Relaxed surfaces of CaTe2 (Pnnm)

Miller indices refer to the conventional cell with roughly a = 6.1 Å, b = 7.7 Å, c = 4.7 Å. A slab's termination, or an adsorbate's site, needn't be the most stable one. Unless it was free, the lattice is the bulk crystal's, which may come from another functional.

A (101) slab (8 Ca and 16 Te atoms), relaxed in r2SCAN+rVV10:
24
Lattice="7.6575 0 0 0 7.6727 0 0 0 27.5045" pbc="T T F"
Te 4.708 3.717 7.438
Te 6.778 7.553 7.438
Ca 7.55 2.764 8.376
Ca 3.936 6.601 8.376
Te 2.965 1.968 8.699
Te 0.864 5.804 8.699
Te 6.759 2.86 11.37
Te 4.727 6.696 11.37
Ca 3.748 2.014 11.796
Ca 0.081 5.851 11.796
Te 0.844 1.133 12.64
Te 2.985 4.969 12.64
Te 4.672 1.851 14.865
Te 6.814 5.687 14.865
Ca 7.577 0.969 15.709
Ca 3.91 4.805 15.709
Te 2.93 0.124 16.135
Te 0.898 3.96 16.135
Te 6.794 1.015 18.805
Te 4.693 4.852 18.805
Ca 3.722 0.219 19.128
Ca 0.107 4.055 19.128
Te 2.949 3.103 20.066
Te 0.879 6.939 20.066

A (010) slab (4 Ca and 8 Te atoms), relaxed in r2SCAN+rVV10:
12
Lattice="4.7158 0 0 0 6.0524 0 0 0 28.2339" pbc="T T F"
Te 0 1.205 7.428
Ca 2.358 2.983 8.515
Te 0 5.062 9.103
Te 2.358 1.902 11.42
Ca 0 5.959 12.15
Te 2.358 4.073 13.123
Te 0 1.047 15.111
Ca 2.358 2.933 16.084
Te 0 4.928 16.814
Te 2.358 2.036 19.13
Ca 0 6.009 19.719
Te 2.358 4.231 20.806

A (121) slab (10 Ca and 20 Te atoms), relaxed in r2SCAN+rVV10 with the first 13 atoms held:
30
Lattice="7.6727 0 0 -1.8758 10.6765 0 0 0 29.564" pbc="T T F"
Te 6.562 0.466 12.332
Te 0.088 8.234 12.846
Te 2.726 1.973 13.796
Ca 5.712 3.054 13.923
Ca 4.774 8.392 13.923
Te 1.026 4.135 14.05
Te 1.788 8.55 15
Te 4.862 5.642 15.514
Te 5.624 10.057 16.464
Ca 2.814 0.462 16.591
Ca 1.876 5.8 16.591
Te 5.8 1.543 16.718
Te 6.562 5.958 17.668
Te 0.841 1.485 8.478
Ca 5.681 2.289 9.608
Te 2.625 3.269 9.665
Te 2.997 10.107 10.395
Te 4.277 7.07 10.996
Ca 1.921 0.443 11.198
Te 5.979 4.812 11.309
Ca 1.409 5.696 11.385
Te 1.83 3.038 18.358
Te 3.061 7.898 18.531
Ca 6.405 3.362 19.236
Ca 6.136 8.528 19.287
Te 1.343 9.817 19.539
Te 3.54 3.323 20.532
Ca 2.908 6.294 21.103
Te -0.171 5.632 21.16
Te 5.655 7.429 22.181

A (121) slab (14 Ca and 28 Te atoms), relaxed in r2SCAN+rVV10 with the first 13 atoms held:
42
Lattice="7.6727 0 0 -1.8758 10.6765 0 0 0 34.9001" pbc="T T F"
Te 1.788 8.55 15
Te 4.862 5.642 15.514
Te 5.624 10.057 16.464
Ca 2.814 0.462 16.591
Ca 1.876 5.8 16.591
Te 5.8 1.543 16.718
Te 6.562 5.958 17.668
Te 1.964 3.05 18.182
Te 2.726 7.465 19.132
Ca 6.65 3.208 19.259
Ca 5.712 8.546 19.259
Te 1.026 9.627 19.386
Te 3.664 3.366 20.336
Te 0.895 1.415 8.499
Ca 5.735 2.24 9.617
Te 2.676 3.204 9.684
Te 3.021 10.072 10.462
Te 4.314 7.064 10.948
Ca 1.94 0.412 11.253
Te 6.012 4.788 11.279
Ca 1.448 5.646 11.371
Te 6.57 0.535 12.356
Te 0.066 8.157 12.848
Te 2.827 1.917 13.844
Ca 4.748 8.375 13.842
Ca 5.756 3.124 13.953
Te 1.133 4.083 14.036
Te 6.66 0.445 20.715
Te 0.281 5.014 21.628
Ca 3.744 0.534 21.921
Ca 3.172 6.036 22.083
Te 6.142 7.072 22.086
Te 0.717 0.738 22.872
Te 5.155 2.947 23.455
Te 1.861 8.52 23.742
Ca 0.57 3.389 24.391
Ca -1.224 8.935 24.617
Te 3.5 4.541 25.02
Te 3.567 9.263 25.812
Ca 4.735 1.621 26.174
Te 1.743 0.656 26.375
Te -0.103 2.519 27.286

A (111) slab (10 Ca and 20 Te atoms), relaxed in r2SCAN+rVV10 with the first 14 atoms held:
30
Lattice="7.6727 0 0 2.8984 8.5132 0 0 0 31.2686" pbc="T T F"
Te 4.862 3.149 11.774
Ca 1.876 3.637 12.747
Te 6.562 4.124 13.721
Te 8.698 8.147 14.202
Ca 5.712 7.081 14.42
Te 2.726 6.014 14.639
Te 1.964 1.524 15.12
Ca 6.65 2.011 16.093
Te 3.664 2.499 17.067
Te 5.8 6.522 17.548
Ca 2.814 5.455 17.766
Te 7.5 4.389 17.985
Te 9.636 8.412 18.466
Ca 3.752 0.386 19.439
Te 4.553 3.506 7.025
Te 8.235 6.136 8.143
Te 6.526 1.958 8.279
Ca 1.71 3.279 8.295
Ca 5.502 5.141 9.431
Te 2.269 5.751 10.319
Te 1.141 1.275 10.68
Ca 5.846 0.172 10.889
Te 5.787 7.714 11.335
Te 0.873 1.454 19.904
Te 2.673 4.6 20.791
Ca 7.105 3.948 21.016
Ca 3.067 7.467 21.559
Te 4.412 2.368 21.833
Te 6.202 6.793 21.862
Te 8.171 8.273 23.133

A (131) slab (20 Ca and 40 Te atoms), relaxed in r2SCAN+rVV10 with the first 22 atoms held:
60
Lattice="13.5729 0 0 -1.1562 15.3017 0 0 0 25.6127" pbc="T T F"
Te 2.235 2.223 11.417
Te 1.657 9.874 11.417
Te 8.345 5.33 11.719
Te 7.766 12.981 11.719
Te 11.635 0.967 11.789
Ca 2.914 6.974 11.754
Te 11.057 8.618 11.789
Ca 2.336 14.625 11.754
Te 4.171 4.074 12.092
Te 3.593 11.725 12.092
Ca 8.64 0.653 12.806
Ca 8.062 8.304 12.806
Te 12.531 4.882 13.521
Te 11.953 12.533 13.521
Te 5.646 0.338 13.824
Te 5.068 7.989 13.824
Ca 0.215 1.982 13.859
Te 8.358 3.626 13.893
Ca -0.363 9.633 13.859
Te 7.78 11.277 13.893
Te 0.894 6.733 14.196
Te 0.316 14.384 14.196
Te 12.804 7.497 8.02
Te -0.93 14.981 8.075
Te 10.184 11.46 8.279
Te 8.941 5.491 8.836
Te 8.314 13.763 8.94
Ca 9.576 8.542 9.021
Te 4.114 14.873 9.161
Ca 0.05 2.522 9.306
Te 4.89 7.173 9.281
Te 0.823 5.719 9.503
Te 7.651 0.958 9.642
Ca 12.789 10.27 9.601
Te 0.553 13.177 9.577
Ca 6.213 4.284 9.734
Ca 5.536 12.159 9.708
Te 10.666 2.819 9.907
Te 6.696 9.161 10.002
Ca 11.106 13.594 10.461
Ca 11.525 5.78 10.688
Ca 5.177 3.177 14.925
Ca 4.44 10.665 15.152
Te 8.85 15.097 15.611
Te 6.036 6.138 15.706
Ca 10.49 4.673 15.878
Ca 10.011 12.099 15.904
Te 9.051 7.999 15.971
Te 1.42 11.081 16.036
Ca 2.757 13.988 16.012
Te 2.307 3.237 16.11
Te 11.813 1.784 16.332
Ca 3.08 6.435 16.307
Te 11.433 9.385 16.451
Ca 7.127 0.414 16.591
Te 7.232 10.496 16.673
Te 7.762 3.466 16.776
Te 5.362 12.799 17.334
Te 2.904 9.277 17.538
Te 3.898 1.46 17.593

A (021) slab (10 Ca and 20 Te atoms), relaxed in r2SCAN+rVV10 with the first 14 atoms held:
30
Lattice="6.0524 0 0 0 12.1488 0 0 0 29.7371" pbc="T T F"
Te 4.975 11.445 11.824
Te 1.949 2.452 11.969
Ca 3.026 9.07 12.639
Te 4.104 3.541 13.31
Te 1.078 6.695 13.455
Ca 0 1.166 14.125
Te 4.975 7.784 14.796
Te 1.949 10.939 14.941
Ca 3.026 5.409 15.612
Te 4.104 12.028 16.282
Te 1.078 3.034 16.427
Ca 0 9.653 17.098
Te 4.975 4.123 17.769
Te 1.949 7.278 17.913
Te 5.455 3.902 7.418
Te 1.623 5.166 8.558
Te 5.81 1.498 8.757
Ca 2.933 0.76 9.675
Ca 0.695 7.498 10.291
Te 3.781 6.97 10.47
Te 1.154 10.496 10.495
Ca 5.461 4.179 10.596
Ca 2.435 2.396 19.141
Te 4.181 8.227 19.242
Te 0.755 11.753 19.267
Ca 3.722 11.226 19.446
Ca 5.959 5.815 20.062
Te 2.784 5.077 20.981
Te 4.649 1.408 21.18
Te 2.429 2.673 22.319

A (021) slab (14 Ca and 28 Te atoms), relaxed in r2SCAN+rVV10 with the first 14 atoms held:
42
Lattice="6.0524 0 0 0 12.1488 0 0 0 35.682" pbc="T T F"
Te 4.975 7.784 14.796
Te 1.949 10.939 14.941
Ca 3.026 5.409 15.612
Te 4.104 12.028 16.282
Te 1.078 3.034 16.427
Ca 0 9.653 17.098
Te 4.975 4.123 17.769
Te 1.949 7.278 17.913
Ca 3.026 1.748 18.584
Te 4.104 8.367 19.255
Te 1.078 11.522 19.4
Ca 0 5.992 20.07
Te 4.975 0.462 20.741
Te 1.949 3.617 20.886
Te 5.783 3.898 7.479
Te 1.675 5.538 8.838
Ca 2.116 2.384 9.166
Te 5.158 1.957 9.465
Ca 0.734 8.291 10.194
Te 3.824 7.298 10.397
Te 1.949 11.171 10.538
Ca 5.569 4.804 11.076
Te 5.303 11.38 11.407
Te 1.74 2.769 12.202
Ca 3.329 9.284 12.707
Te 1.066 6.977 13.173
Te 4.083 3.477 13.464
Ca 5.985 1.048 14.056
Ca 2.959 10.354 21.626
Te 1.056 7.924 22.218
Te 4.092 4.425 22.509
Ca 0.303 2.118 22.975
Te 4.766 8.632 23.48
Te 2.277 0.022 24.275
Ca 2.543 6.597 24.606
Te 4.975 0.231 25.144
Te 0.798 4.104 25.285
Ca 3.761 3.11 25.488
Te 2.132 9.445 26.217
Ca 5.142 9.018 26.516
Te 4.701 5.863 26.844
Te 2.757 7.503 28.203

A (131) slab (10 Ca and 20 Te atoms), relaxed in r2SCAN+rVV10 with the first 16 atoms held:
30
Lattice="7.6727 0 0 1.0226 13.5343 0 0 0 28.0202" pbc="T T F"
Te 3.749 8.531 11.719
Te 7.76 1.323 12.022
Te 4.686 4.275 12.092
Ca 6.735 9.566 12.057
Te 2.048 10.601 12.394
Ca 4.774 1.265 13.109
Te 0.85 5.464 13.824
Te 5.885 11.79 14.127
Te 1.788 1.208 14.196
Ca 3.836 6.499 14.162
Te 6.823 7.534 14.499
Ca 2.898 11.732 15.214
Te 5.624 2.397 15.929
Te 2.986 8.722 16.232
Ca 0.938 3.431 16.266
Te 7.585 11.675 16.301
Te 0.935 0.868 7.395
Ca 3.636 1.789 8.712
Te 6.726 2.384 8.741
Te 6.473 11.379 9.373
Te 3.024 4.573 9.876
Ca 1.629 12.607 9.958
Te 4.718 13.022 10.738
Ca 7.791 4.201 11.064
Te 3.839 4.407 16.498
Ca 7.638 8.622 17.345
Te 7.174 5.524 18.3
Te 4.64 9.569 18.294
Ca 4.131 6.603 18.636
Te 1.236 7.1 19.805
